Relaxed structures from a DFT study of TiCl4 adsorbed on bare rutile GeO2(110)

They can include metastable forms and reference structures, such as a clean host or a free molecule. Learned potentials proposed many of the starting structures, and made any amorphous part.

A slab (Cl4Ge48O96Ti), relaxed in r2SCAN+rVV10 with the first 72 atoms held:
149
Lattice="10.6193 0 0 3.3333 10.0826 0 0 0 33" pbc="T T F"
O 6.471 0.84 5
O 8.796 2.521 5
O 11.121 4.201 5
O 2.828 5.881 5
O 5.153 7.562 5
O 7.479 9.242 5
Ge 5.308 0 6.067
Ge 7.633 1.681 6.067
Ge 9.959 3.361 6.067
Ge 12.284 5.041 6.067
Ge 3.99 6.722 6.067
Ge 6.316 8.402 6.067
O 8.778 0.096 6.162
O 4.163 1.584 6.163
O 11.103 1.776 6.162
O 6.489 3.264 6.163
O 2.809 3.457 6.162
O 8.814 4.944 6.163
O 5.135 5.137 6.162
O 11.139 6.625 6.163
O 7.46 6.818 6.162
O 2.846 8.305 6.163
O 9.786 8.498 6.162
O 5.171 9.986 6.163
Ge 10.618 0 6.459
Ge 2.324 1.68 6.459
Ge 4.649 3.361 6.459
Ge 6.975 5.041 6.459
Ge 9.3 6.722 6.459
Ge 11.626 8.402 6.459
O 6.47 0.84 7.44
O 8.796 2.52 7.44
O 11.121 4.2 7.44
O 2.827 5.881 7.44
O 5.153 7.561 7.44
O 7.478 9.242 7.44
O 10.617 0 8.256
O 2.323 1.68 8.256
O 4.649 3.361 8.256
O 6.974 5.041 8.256
O 9.299 6.722 8.256
O 11.625 8.402 8.256
Ge 6.47 0.84 9.282
Ge 8.795 2.52 9.282
Ge 11.121 4.2 9.282
Ge 2.827 5.881 9.282
Ge 5.152 7.561 9.282
Ge 7.478 9.242 9.282
O 8.347 0.692 9.391
O 4.593 0.988 9.39
O 10.672 2.372 9.391
O 6.918 2.668 9.39
O 2.378 4.053 9.391
O 9.244 4.349 9.39
O 4.704 5.733 9.391
O 11.569 6.029 9.39
O 7.029 7.413 9.391
O 3.276 7.71 9.39
O 9.355 9.094 9.391
O 5.601 9.39 9.39
Ge 1.161 0.84 9.512
Ge 3.486 2.52 9.512
Ge 5.811 4.201 9.512
Ge 8.137 5.881 9.512
Ge 10.462 7.562 9.512
Ge 12.788 9.242 9.512
O 10.617 -0.001 10.677
O 2.323 1.68 10.677
O 4.649 3.36 10.677
O 6.974 5.041 10.677
O 9.3 6.721 10.677
O 11.625 8.402 10.677
O 8.786 2.525 11.245
O 7.476 9.252 11.245
O 6.467 0.844 11.256
O 11.145 4.213 11.256
O 2.828 5.881 11.273
O 5.133 7.542 11.256
Ge 7.633 1.675 12.424
Ge 9.968 3.368 12.387
Ge 6.305 8.395 12.387
Ge 8.645 10.08 12.424
O 8.739 0.151 12.534
O 4.205 1.538 12.549
O 11.063 1.825 12.516
O 6.518 3.21 12.549
O 8.852 4.897 12.521
Ge 1.688 5.066 12.483
Ge 3.958 6.707 12.483
O 7.426 6.871 12.516
O 9.745 8.552 12.534
O 5.203 9.934 12.521
Ge 10.614 0.001 12.642
Ge 2.317 1.676 12.603
Ge 4.647 3.363 12.622
O 2.785 3.5 12.555
Ge 6.98 5.046 12.602
O 5.101 5.174 12.555
O 11.167 6.584 12.55
Ge 9.299 6.724 12.642
O 2.875 8.265 12.551
Ge 11.624 8.403 12.653
O 6.473 0.835 13.689
O 8.8 2.525 13.66
O 11.105 4.184 13.656
O 5.173 7.571 13.656
O 7.472 9.239 13.66
O 2.826 5.882 13.753
O 2.299 1.651 14.441
O 7.009 5.055 14.441
O 10.608 0.021 14.489
O 4.652 3.355 14.526
O 9.282 6.736 14.489
O 11.606 8.428 14.494
Ge 11.119 4.194 15.443
Ge 5.16 7.561 15.443
Ge 6.466 0.845 15.503
Ge 8.793 2.526 15.451
Ge 7.474 9.247 15.451
O 4.606 0.969 15.711
Ge 3.406 2.49 15.703
O 6.932 2.65 15.711
O 2.333 4.044 15.674
Ge 5.865 4.267 15.702
O 4.726 5.773 15.674
O 11.561 5.95 15.705
O 3.354 7.692 15.705
O 8.303 0.77 15.783
O 10.631 2.422 15.762
O 9.274 4.295 15.754
Ge 2.826 5.882 15.807
O 6.995 7.468 15.762
O 9.295 9.16 15.782
O 5.643 9.344 15.754
Ge 1.134 0.822 15.862
Ge 8.162 5.901 15.861
Ge 10.473 7.548 15.856
Ge 12.797 9.228 15.856
O 10.604 0.003 16.942
O 2.343 1.673 16.887
O 6.974 5.02 16.886
O 9.301 6.735 16.941
O 11.633 8.391 16.92
O 4.651 3.357 16.952
Cl 2.873 5.817 18.011
Cl 6.268 1.119 18.482
Ti 4.967 2.92 18.71
Cl 3.225 2.357 19.848
Cl 6.048 4.397 19.849

A slab (Cl4Ge48O96Ti), relaxed in r2SCAN+rVV10 with the first 72 atoms held:
149
Lattice="10.6193 0 0 3.3333 10.0826 0 0 0 33" pbc="T T F"
O 6.471 0.84 5
O 8.796 2.521 5
O 11.121 4.201 5
O 2.828 5.881 5
O 5.153 7.562 5
O 7.479 9.242 5
Ge 5.308 0 6.067
Ge 7.633 1.681 6.067
Ge 9.959 3.361 6.067
Ge 12.284 5.041 6.067
Ge 3.99 6.722 6.067
Ge 6.316 8.402 6.067
O 8.778 0.096 6.162
O 4.163 1.584 6.163
O 11.103 1.776 6.162
O 6.489 3.264 6.163
O 2.809 3.457 6.162
O 8.814 4.944 6.163
O 5.135 5.137 6.162
O 11.139 6.625 6.163
O 7.46 6.818 6.162
O 2.846 8.305 6.163
O 9.786 8.498 6.162
O 5.171 9.986 6.163
Ge 10.618 0 6.459
Ge 2.324 1.68 6.459
Ge 4.649 3.361 6.459
Ge 6.975 5.041 6.459
Ge 9.3 6.722 6.459
Ge 11.626 8.402 6.459
O 6.47 0.84 7.44
O 8.796 2.52 7.44
O 11.121 4.2 7.44
O 2.827 5.881 7.44
O 5.153 7.561 7.44
O 7.478 9.242 7.44
O 10.617 0 8.256
O 2.323 1.68 8.256
O 4.649 3.361 8.256
O 6.974 5.041 8.256
O 9.299 6.722 8.256
O 11.625 8.402 8.256
Ge 6.47 0.84 9.282
Ge 8.795 2.52 9.282
Ge 11.121 4.2 9.282
Ge 2.827 5.881 9.282
Ge 5.152 7.561 9.282
Ge 7.478 9.242 9.282
O 8.347 0.692 9.391
O 4.593 0.988 9.39
O 10.672 2.372 9.391
O 6.918 2.668 9.39
O 2.378 4.053 9.391
O 9.244 4.349 9.39
O 4.704 5.733 9.391
O 11.569 6.029 9.39
O 7.029 7.413 9.391
O 3.276 7.71 9.39
O 9.355 9.094 9.391
O 5.601 9.39 9.39
Ge 1.161 0.84 9.512
Ge 3.486 2.52 9.512
Ge 5.811 4.201 9.512
Ge 8.137 5.881 9.512
Ge 10.462 7.562 9.512
Ge 12.788 9.242 9.512
O 10.617 -0.001 10.677
O 2.323 1.68 10.677
O 4.649 3.36 10.677
O 6.974 5.041 10.677
O 9.3 6.721 10.677
O 11.625 8.402 10.677
O 11.13 4.196 11.245
O 5.154 7.552 11.245
O 6.469 0.841 11.273
O 8.771 2.509 11.256
O 2.829 5.878 11.255
O 7.497 9.262 11.256
Ge 9.949 3.353 12.388
Ge 12.283 5.046 12.424
Ge 3.985 6.724 12.424
Ge 6.326 8.408 12.387
Ge 5.339 0.014 12.483
Ge 7.61 1.655 12.483
O 11.064 1.824 12.521
O 2.779 3.511 12.548
O 8.853 4.895 12.517
O 5.092 5.183 12.549
O 11.178 6.57 12.534
O 7.427 6.87 12.521
O 2.885 8.252 12.534
O 5.205 9.933 12.517
O 8.749 0.137 12.55
O 4.196 1.547 12.555
Ge 2.317 1.675 12.603
O 6.512 3.221 12.555
Ge 4.65 3.358 12.621
Ge 6.981 5.045 12.603
Ge 9.302 6.72 12.642
O 9.755 8.538 12.55
Ge 3.332 10.079 12.642
Ge 11.626 8.401 12.652
O 8.812 2.536 13.656
O 11.117 4.196 13.661
O 2.824 5.886 13.688
O 5.158 7.564 13.66
O 7.458 9.232 13.656
O 6.471 0.838 13.753
O 2.287 1.667 14.441
O 6.998 5.071 14.441
O 4.644 3.366 14.525
O 9.308 6.7 14.489
O 11.644 8.376 14.494
O 3.349 10.067 14.489
Ge 8.798 2.527 15.443
Ge 7.471 9.242 15.443
Ge 11.124 4.195 15.452
Ge 2.831 5.876 15.501
Ge 5.157 7.556 15.452
O 8.355 0.771 15.705
O 4.571 0.947 15.673
Ge 3.432 2.455 15.703
O 6.964 2.677 15.673
O 2.365 4.071 15.713
Ge 5.891 4.231 15.702
O 4.691 5.751 15.712
O 9.277 9.111 15.705
Ge 6.471 0.839 15.805
O 10.642 2.426 15.755
O 9.286 4.299 15.761
O 11.615 5.951 15.784
O 6.987 7.459 15.755
O 3.335 7.642 15.784
O 5.635 9.335 15.761
Ge 1.135 0.821 15.861
Ge 8.163 5.899 15.861
Ge 10.452 7.576 15.857
Ge 12.777 9.256 15.857
O 2.323 1.7 16.887
O 6.954 5.047 16.886
O 9.312 6.718 16.941
O 11.617 8.413 16.921
O 3.33 10.069 16.941
O 4.649 3.361 16.95
Cl 6.423 0.906 18.011
Cl 3.047 5.584 18.503
Ti 4.346 3.783 18.716
Cl 3.266 2.303 19.851
Cl 6.092 4.339 19.852

A slab (Cl4Ge48O96Ti), relaxed in r2SCAN+rVV10 with the first 72 atoms held:
149
Lattice="10.6193 0 0 3.3333 10.0826 0 0 0 33" pbc="T T F"
O 6.471 0.84 5
O 8.796 2.521 5
O 11.121 4.201 5
O 2.828 5.881 5
O 5.153 7.562 5
O 7.479 9.242 5
Ge 5.308 0 6.067
Ge 7.633 1.681 6.067
Ge 9.959 3.361 6.067
Ge 12.284 5.041 6.067
Ge 3.99 6.722 6.067
Ge 6.316 8.402 6.067
O 8.778 0.096 6.162
O 4.163 1.584 6.163
O 11.103 1.776 6.162
O 6.489 3.264 6.163
O 2.809 3.457 6.162
O 8.814 4.944 6.163
O 5.135 5.137 6.162
O 11.139 6.625 6.163
O 7.46 6.818 6.162
O 2.846 8.305 6.163
O 9.786 8.498 6.162
O 5.171 9.986 6.163
Ge 10.618 0 6.459
Ge 2.324 1.68 6.459
Ge 4.649 3.361 6.459
Ge 6.975 5.041 6.459
Ge 9.3 6.722 6.459
Ge 11.626 8.402 6.459
O 6.47 0.84 7.44
O 8.796 2.52 7.44
O 11.121 4.2 7.44
O 2.827 5.881 7.44
O 5.153 7.561 7.44
O 7.478 9.242 7.44
O 10.617 0 8.256
O 2.323 1.68 8.256
O 4.649 3.361 8.256
O 6.974 5.041 8.256
O 9.299 6.722 8.256
O 11.625 8.402 8.256
Ge 6.47 0.84 9.282
Ge 8.795 2.52 9.282
Ge 11.121 4.2 9.282
Ge 2.827 5.881 9.282
Ge 5.152 7.561 9.282
Ge 7.478 9.242 9.282
O 8.347 0.692 9.391
O 4.593 0.988 9.39
O 10.672 2.372 9.391
O 6.918 2.668 9.39
O 2.378 4.053 9.391
O 9.244 4.349 9.39
O 4.704 5.733 9.391
O 11.569 6.029 9.39
O 7.029 7.413 9.391
O 3.276 7.71 9.39
O 9.355 9.094 9.391
O 5.601 9.39 9.39
Ge 1.161 0.84 9.512
Ge 3.486 2.52 9.512
Ge 5.811 4.201 9.512
Ge 8.137 5.881 9.512
Ge 10.462 7.562 9.512
Ge 12.788 9.242 9.512
O 10.617 -0.001 10.677
O 2.323 1.68 10.677
O 4.649 3.36 10.677
O 6.974 5.041 10.677
O 9.3 6.721 10.677
O 11.625 8.402 10.677
O 2.813 5.875 11.248
O 5.157 7.56 11.236
O 7.501 9.253 11.248
O 6.479 0.852 11.275
O 8.779 2.523 11.292
O 11.101 4.2 11.271
Ge 12.266 5.027 12.441
Ge 3.983 6.724 12.392
Ge 6.32 8.42 12.382
Ge 5.339 0.03 12.471
O 8.754 0.142 12.545
O 4.19 1.543 12.544
Ge 7.62 1.668 12.515
O 11.068 1.82 12.542
Ge 9.952 3.346 12.468
O 2.767 3.509 12.532
O 5.097 5.195 12.514
O 11.176 6.576 12.538
O 7.423 6.864 12.541
O 2.885 8.253 12.525
O 9.753 8.54 12.529
O 5.206 9.936 12.526
Ge 10.618 0.001 12.646
Ge 2.318 1.683 12.645
O 6.514 3.229 12.555
Ge 4.641 3.36 12.634
O 8.837 4.909 12.564
Ge 6.962 5.036 12.577
Ge 9.308 6.728 12.574
Ge 11.627 8.413 12.63
O 7.458 9.222 13.642
O 8.799 2.538 13.726
O 11.12 4.205 13.722
O 2.857 5.884 13.656
O 5.154 7.562 13.652
O 6.466 0.824 13.752
O 9.315 6.746 14.447
O 2.306 1.688 14.486
O 4.621 3.398 14.474
O 6.918 5.056 14.464
O 11.637 8.414 14.469
O 3.354 10.06 14.491
Ge 2.85 5.891 15.442
Ge 5.133 7.58 15.439
Ge 7.462 9.261 15.421
Ge 8.085 5.958 15.536
O 4.571 0.926 15.634
Ge 8.787 2.505 15.571
Ge 11.153 4.217 15.59
O 11.616 6.039 15.622
O 8.32 0.733 15.695
O 10.636 2.441 15.718
O 6.938 2.663 15.659
O 2.39 4.143 15.736
O 9.251 4.362 15.735
O 6.989 7.45 15.716
O 9.262 9.041 15.687
Ge 6.446 0.819 15.823
Ge 3.484 2.506 15.845
Ge 5.795 4.141 15.795
O 4.724 5.792 15.795
O 3.317 7.65 15.769
Ge 10.508 7.59 15.775
O 5.643 9.321 15.784
Ge 1.144 0.868 15.855
Ge 12.776 9.281 15.854
O 10.618 0.006 16.93
O 2.309 1.706 16.925
O 4.669 3.353 16.918
O 7.14 5.068 16.922
O 9.249 6.592 16.897
O 11.61 8.395 16.911
Ti 8.813 4.991 17.937
Cl 6.266 0.68 17.996
Cl 8.653 2.693 18.101
Cl 11.156 4.551 18.052
Cl 8.393 5.636 19.957
